Relaxed surfaces of ZrHf2O6 (P42/mnm)

Miller indices refer to the conventional cell with roughly a = 4.8 Å, c = 9.7 Å. A slab's termination, or an adsorbate's site, needn't be the most stable one. Unless it was free, the lattice is the bulk crystal's, which may come from another functional.

A (110) slab (12 Hf, 36 O and 6 Zr atoms), relaxed in r2SCAN:
54
Lattice="6.856 0 0 0 9.6983 0 0 0 24.5332" pbc="T T F"
O 0 3.226 7.543
O 0 6.473 7.543
O 0 0 7.557
Hf 0 1.616 8.688
O 2.156 1.63 8.697
O 4.7 1.63 8.697
Zr 0 4.849 8.66
O 2.169 4.849 8.704
O 4.687 4.849 8.704
Hf 0 8.082 8.688
O 2.156 8.068 8.697
O 4.7 8.068 8.697
Zr 3.428 0 8.938
Hf 3.428 3.236 8.962
Hf 3.428 6.463 8.962
O 0 0 10.199
O 0 3.209 10.206
O 0 6.49 10.206
O 3.428 0 10.926
O 3.428 3.217 10.924
O 3.428 6.481 10.924
Zr 0 0 12.267
O 1.385 1.631 12.267
Hf 3.428 1.611 12.267
O 5.471 1.631 12.267
Hf 0 3.231 12.267
O 1.375 4.849 12.267
Zr 3.428 4.849 12.267
O 5.481 4.849 12.267
Hf 0 6.467 12.267
O 1.385 8.068 12.267
Hf 3.428 8.087 12.267
O 5.471 8.068 12.267
O 3.428 0 13.607
O 3.428 3.217 13.609
O 3.428 6.481 13.609
O 0 0 14.335
O 0 3.209 14.328
O 0 6.49 14.328
Zr 3.428 0 15.596
Hf 3.428 3.236 15.571
Hf 3.428 6.463 15.571
Hf 0 1.616 15.845
O 2.156 1.63 15.836
O 4.7 1.63 15.836
O 2.169 4.849 15.829
O 4.687 4.849 15.829
Hf 0 8.082 15.845
O 2.156 8.068 15.836
O 4.7 8.068 15.836
Zr 0 4.849 15.873
O 0 0 16.976
O 0 3.226 16.99
O 0 6.473 16.99

A (100) slab (12 Hf, 36 O and 6 Zr atoms), relaxed in r2SCAN:
54
Lattice="4.8479 0 0 0 9.6983 0 0 0 29.0129" pbc="T T F"
O 0.724 1.629 7.464
O 0.73 4.849 7.487
O 0.724 8.07 7.464
Zr 0.15 0 8.429
Hf 0.15 3.237 8.475
Hf 0.15 6.462 8.475
O 3.778 1.642 9.306
O 3.785 4.849 9.313
O 3.778 8.056 9.306
O 1.459 0 9.949
O 1.456 3.223 9.955
O 1.456 6.475 9.955
Hf 2.493 1.613 10.855
Zr 2.511 4.849 10.881
Hf 2.493 8.085 10.855
O 3.398 0 11.787
O 3.408 3.214 11.806
O 3.408 6.485 11.806
O 0.973 1.629 12.347
O 0.973 8.07 12.347
O 0.961 4.849 12.355
Zr 0.057 0 13.288
Hf 0.055 3.231 13.298
Hf 0.055 6.467 13.298
O 3.925 1.628 14.232
O 3.93 4.849 14.224
O 3.925 8.071 14.232
O 1.506 0 14.789
O 1.501 3.222 14.781
O 1.501 6.477 14.781
Hf 2.478 1.618 15.715
Zr 2.481 4.849 15.725
Hf 2.478 8.081 15.715
O 3.385 0 16.658
O 3.397 3.221 16.665
O 3.397 6.478 16.665
O 0.984 1.636 17.207
O 0.974 4.849 17.226
O 0.984 8.063 17.207
Zr 0.087 0 18.131
Hf 0.069 3.236 18.158
Hf 0.069 6.462 18.158
O 3.88 1.626 19.058
O 3.883 4.849 19.064
O 3.88 8.072 19.058
O 1.361 0 19.7
O 1.354 3.207 19.707
O 1.354 6.492 19.707
Hf 2.574 1.612 20.538
Hf 2.574 8.086 20.538
Zr 2.574 4.849 20.584
O 3.154 0 21.525
O 3.148 3.22 21.549
O 3.148 6.478 21.549

A (210) slab (20 Hf, 60 O and 10 Zr atoms), relaxed in r2SCAN with the first 36 atoms held:
90
Lattice="9.6983 0 0 0 10.8403 0 0 0 26.4495" pbc="T T F"
O 1.629 7.402 11.599
O 4.849 7.413 11.602
O 8.069 7.402 11.599
O 0 1.504 11.847
O 3.22 1.507 11.836
O 6.478 1.507 11.836
Zr 0 8.672 12.022
Hf 3.233 8.672 12.022
Hf 6.466 8.672 12.022
O 0 5 12.197
O 3.22 4.997 12.208
O 6.478 4.997 12.208
O 1.629 9.942 12.445
O 4.849 9.931 12.442
O 8.069 9.942 12.445
Hf 1.617 1.084 13.106
Zr 4.849 1.084 13.106
Hf 8.082 1.084 13.106
O 1.629 3.066 13.767
O 4.849 3.077 13.77
O 8.069 3.066 13.767
O 0 8.008 14.015
O 3.22 8.011 14.004
O 6.478 8.011 14.004
Zr 0 4.336 14.19
Hf 3.233 4.336 14.19
Hf 6.466 4.336 14.19
O 0 0.664 14.365
O 3.22 0.661 14.376
O 6.478 0.661 14.376
O 1.629 5.606 14.613
O 4.849 5.595 14.61
O 8.069 5.606 14.613
Hf 1.617 7.588 15.274
Zr 4.849 7.588 15.274
Hf 8.082 7.588 15.274
O 0 9.827 7.576
O 3.22 9.795 7.566
O 6.478 9.795 7.566
Zr 4.849 9.819 8.679
Hf 1.609 9.886 8.719
Hf 8.09 9.886 8.719
O 1.619 1.016 9.2
O 4.849 0.977 9.212
O 8.079 1.016 9.2
O 0 5.738 9.693
O 3.225 5.8 9.689
O 6.473 5.8 9.689
Hf 3.242 2.141 9.981
Hf 6.456 2.141 9.981
Zr 0 2.245 9.999
O 4.849 3.344 10.104
O 1.656 3.373 10.137
O 8.042 3.373 10.137
O 0 9.41 10.09
O 3.202 9.404 10.099
O 6.496 9.404 10.099
Hf 1.621 5.508 10.839
Zr 4.849 5.507 10.809
Hf 8.077 5.508 10.839
O 1.631 9.559 16.03
O 4.849 9.561 16.019
O 8.068 9.559 16.03
O 0 3.608 16.104
O 3.213 3.621 16.105
O 6.485 3.621 16.105
Zr 0 0.106 16.3
Hf 3.235 0.071 16.267
Hf 6.464 0.071 16.267
O 0 7.222 16.554
O 3.219 7.212 16.558
O 6.48 7.212 16.558
O 1.636 1.133 16.865
O 4.849 1.111 16.866
O 8.062 1.133 16.865
Hf 1.618 3.286 17.598
Zr 4.849 3.26 17.632
Hf 8.08 3.286 17.598
O 1.637 5.226 18.235
O 8.061 5.226 18.235
O 4.849 5.236 18.269
Hf 3.24 6.635 18.473
Hf 6.459 6.635 18.473
Zr 0 6.651 18.508
O 0 2.755 18.598
O 3.222 2.753 18.622
O 6.476 2.753 18.622
O 1.628 7.623 19.115
O 8.071 7.623 19.115
O 4.849 7.654 19.054

A (103) slab (16 Hf, 48 O and 8 Zr atoms), relaxed in r2SCAN:
72
Lattice="4.8479 0 0 0 17.4807 0 0 0 24.729" pbc="T T F"
O 3.847 1.951 7.58
O 3.449 4.863 7.604
O 3.806 7.77 7.57
O 3.425 10.692 7.58
O 3.823 13.603 7.604
O 3.466 16.51 7.57
Zr 2.639 0.603 8.388
Hf 4.657 3.525 8.429
Hf 2.611 6.427 8.423
Zr 4.633 9.343 8.388
Hf 2.615 12.265 8.429
Hf 4.661 15.167 8.423
O 1.482 2.394 9.131
O 0.943 5.285 9.112
O 1.477 8.19 9.128
O 0.942 11.135 9.131
O 1.481 14.026 9.112
O 0.947 16.93 9.128
O 3.359 6.612 10.249
O 3.913 15.352 10.249
O 3.372 0.789 10.256
O 3.906 3.688 10.253
O 3.9 9.529 10.256
O 3.366 12.428 10.253
Hf 2.327 2.494 10.988
Zr 0.116 5.42 10.999
Hf 2.323 8.331 10.985
Hf 0.097 11.234 10.988
Zr 2.308 14.16 10.999
Hf 0.101 17.072 10.985
O 0.925 1.259 11.846
O 1.499 9.999 11.846
O 1.51 4.172 11.856
O 0.926 7.103 11.872
O 0.914 12.913 11.856
O 1.498 15.843 11.872
O 3.338 2.555 12.873
O 3.923 5.469 12.883
O 3.35 8.366 12.857
O 3.934 11.296 12.873
O 3.349 14.209 12.883
O 3.922 17.106 12.857
Zr 4.732 1.308 13.73
Hf 2.521 4.234 13.741
Hf 4.747 7.137 13.744
Zr 2.539 10.048 13.73
Hf 4.751 12.975 13.741
Hf 2.525 15.877 13.744
O 1.489 0.116 14.48
O 0.942 3.04 14.476
O 1.476 5.939 14.473
O 0.935 8.856 14.48
O 1.482 11.781 14.476
O 0.948 14.679 14.473
O 3.905 1.442 15.617
O 3.365 4.333 15.598
O 3.901 7.278 15.601
O 3.367 10.183 15.617
O 3.906 13.074 15.598
O 3.371 16.019 15.601
Hf 2.237 0.301 16.306
Hf 0.191 3.203 16.3
Zr 2.209 6.125 16.341
Hf 0.187 9.041 16.306
Hf 2.233 11.943 16.3
Zr 0.215 14.866 16.341
O 1.399 1.865 17.125
O 1.001 4.776 17.149
O 1.025 10.605 17.125
O 1.423 13.517 17.149
O 1.382 7.698 17.159
O 1.042 16.439 17.159
